Relaxed crystal structures

Cu3Sc2InO6 (P63/mcm), relaxed in r2SCAN:
{"group": "P6_3/mcm", "cell": {"a": 5.628, "c": 11.428}, "sites": [["In", "2b", 0, 0, 0], ["Sc", "4d", "1/3", "2/3", 0], ["Cu", "6g", 0.3431, 0, 0.25], ["O", "12k", 0.3409, 0, 0.0904]]}

Cu7InAl6O14 (R-3), relaxed in r2SCAN:
{"group": "R-3", "cell": {"a": 7.707, "c": 16.996}, "sites": [["In", "3a", 0, 0, 0], ["Al", "18f", 0.1438, 0.4353, -0.0003], ["Cu", "3b", 0, 0, 0.5], ["Cu", "18f", 0.1335, 0.4175, 0.4989], ["O", "6c", 0, 0, 0.3892], ["O", "18f", 0.2112, 0.2646, 0.0591], ["O", "18f", 0.4744, 0.0968, 0.0566]]}

Cu7InAl6O14 (P63/m), relaxed in r2SCAN:
{"group": "P6_3/m", "cell": {"a": 7.711, "c": 11.336}, "sites": [["In", "2b", 0, 0, 0], ["Al", "12i", 0.1437, 0.4356, -0.0004], ["Cu", "2c", "1/3", "2/3", 0.25], ["Cu", "6h", 0.21, 0.2634, 0.25], ["Cu", "6h", 0.4759, 0.0969, 0.25], ["O", "4f", "1/3", "2/3", 0.0837], ["O", "12i", 0.2112, 0.265, 0.0877], ["O", "12i", 0.4747, 0.0969, 0.0856]]}

Ba3Cu2In2O5Se2 (I4/mmm), relaxed in r2SCAN:
{"group": "I4/mmm", "cell": {"a": 4.228, "c": 28.087}, "sites": [["Ba", "2b", 0, 0, 0.5], ["Ba", "4e", 0, 0, 0.3564], ["In", "4e", 0, 0, 0.0738], ["Cu", "4d", 0, 0.5, 0.25], ["O", "8g", 0, 0.5, 0.0836], ["O", "2a", 0, 0, 0], ["Se", "4e", 0, 0, 0.201]]}

Ba6Cu4Sc3InO10Se4 (Amm2), relaxed in r2SCAN:
{"group": "Amm2", "cell": {"a": 5.923, "b": 5.923, "c": 27.908}, "sites": [["In", "2a", 0, 0, 0.0733], ["Sc", "2a", 0, 0, 0.9286], ["Sc", "2b", 0.5, 0, 0.5705], ["Sc", "2b", 0.5, 0, 0.4286], ["O", "2a", 0, 0, 0.9983], ["O", "2b", 0.5, 0, 0.4995], ["O", "8f", 0.2543, 0.2543, 0.0812], ["O", "8f", 0.2505, 0.2505, 0.9188], ["Ba", "2b", 0.5, 0, -0.0008], ["Ba", "2a", 0, 0, 0.4992], ["Ba", "2b", 0.5, 0, 0.1426], ["Ba", "2b", 0.5, 0, 0.8581], ["Ba", "2a", 0, 0, 0.6426], ["Ba", "2a", 0, 0, 0.358], ["Se", "2a", 0, 0, 0.2], ["Se", "2a", 0, 0, 0.8003], ["Se", "2b", 0.5, 0, 0.6998], ["Se", "2b", 0.5, 0, 0.3002], ["Cu", "8f", 0.2507, 0.2507, 0.2503]]}

Sr4Cu2ScInO6Se2 (P21/m), relaxed in r2SCAN:
{"group": "P2_1/m", "cell": {"a": 5.822, "b": 5.789, "c": 15.731, "beta": 90.04}, "sites": [["In", "2e", 0.0011, 0.25, 0.3051], ["Sc", "2e", 0.4981, 0.75, 0.3081], ["O", "2e", 0.0431, 0.25, 0.4372], ["O", "2e", 0.4641, 0.75, 0.433], ["O", "4f", 0.254, 0.9959, 0.2813], ["O", "4f", 0.7459, 0.9964, 0.2898], ["Sr", "2e", -0.0003, 0.75, 0.1869], ["Sr", "2e", 0.5006, 0.25, 0.1871], ["Sr", "2e", 0.0153, 0.75, 0.4145], ["Sr", "2e", 0.4818, 0.25, 0.4152], ["Se", "2e", -0.0017, 0.25, 0.092], ["Se", "2e", 0.5017, 0.75, 0.0928], ["Cu", "4f", 0.2525, 0.0002, 0.0004]]}

Ba6Lu3Cu4InO10Se4 (Cm), relaxed in r2SCAN:
{"group": "Cm", "cell": {"a": 27.723, "b": 6.07, "c": 6.073, "beta": 90.22}, "sites": [["In", "2a", 0.0762, 0, 0.0012], ["Lu", "2a", 0.9263, 0, -0.0011], ["Lu", "2a", 0.5755, 0, 0.5], ["Lu", "2a", 0.4258, 0, 0.4973], ["O", "2a", 0.0006, 0, 0.0087], ["O", "2a", 0.5008, 0, 0.4916], ["O", "4b", 0.0843, 0.2485, 0.2493], ["O", "4b", 0.0829, 0.2484, 0.7523], ["O", "4b", 0.9134, 0.25, 0.2481], ["O", "4b", 0.9149, 0.2502, 0.7479], ["Ba", "2a", 0.0026, 0, 0.4977], ["Ba", "2a", 0.5026, 0, -0.0002], ["Ba", "2a", 0.145, 0, 0.5023], ["Ba", "2a", 0.8558, 0, 0.4974], ["Ba", "2a", 0.645, 0, 0.0019], ["Ba", "2a", 0.3557, 0, -0.0036], ["Se", "2a", 0.2001, 0, 0.0075], ["Se", "2a", 0.797, 0, -0.0093], ["Se", "2a", 0.6987, 0, 0.5074], ["Se", "2a", 0.2971, 0, 0.4909], ["Cu", "4b", 0.2497, 0.2666, 0.2525], ["Cu", "4b", 0.2497, 0.2351, 0.7503]]}

Ba6Cu4Sc3InO10S4 (Amm2), relaxed in r2SCAN:
{"group": "Amm2", "cell": {"a": 5.869, "b": 5.869, "c": 27.307}, "sites": [["In", "2a", 0, 0, 0.0751], ["Sc", "2a", 0, 0, 0.9267], ["Sc", "2b", 0.5, 0, 0.5723], ["Sc", "2b", 0.5, 0, 0.4268], ["O", "2a", 0, 0, 0.9983], ["O", "2b", 0.5, 0, 0.4995], ["O", "8f", 0.2543, 0.2543, 0.0838], ["O", "8f", 0.2504, 0.2504, 0.9163], ["Ba", "2b", 0.5, 0, 0.9992], ["Ba", "2a", 0, 0, 0.4992], ["Ba", "2b", 0.5, 0, 0.147], ["Ba", "2b", 0.5, 0, 0.8539], ["Ba", "2a", 0, 0, 0.647], ["Ba", "2a", 0, 0, 0.3538], ["S", "2a", 0, 0, 0.2036], ["S", "2a", 0, 0, 0.7968], ["S", "2b", 0.5, 0, 0.7036], ["S", "2b", 0.5, 0, 0.2968], ["Cu", "8f", 0.2503, 0.2504, 0.2505]]}
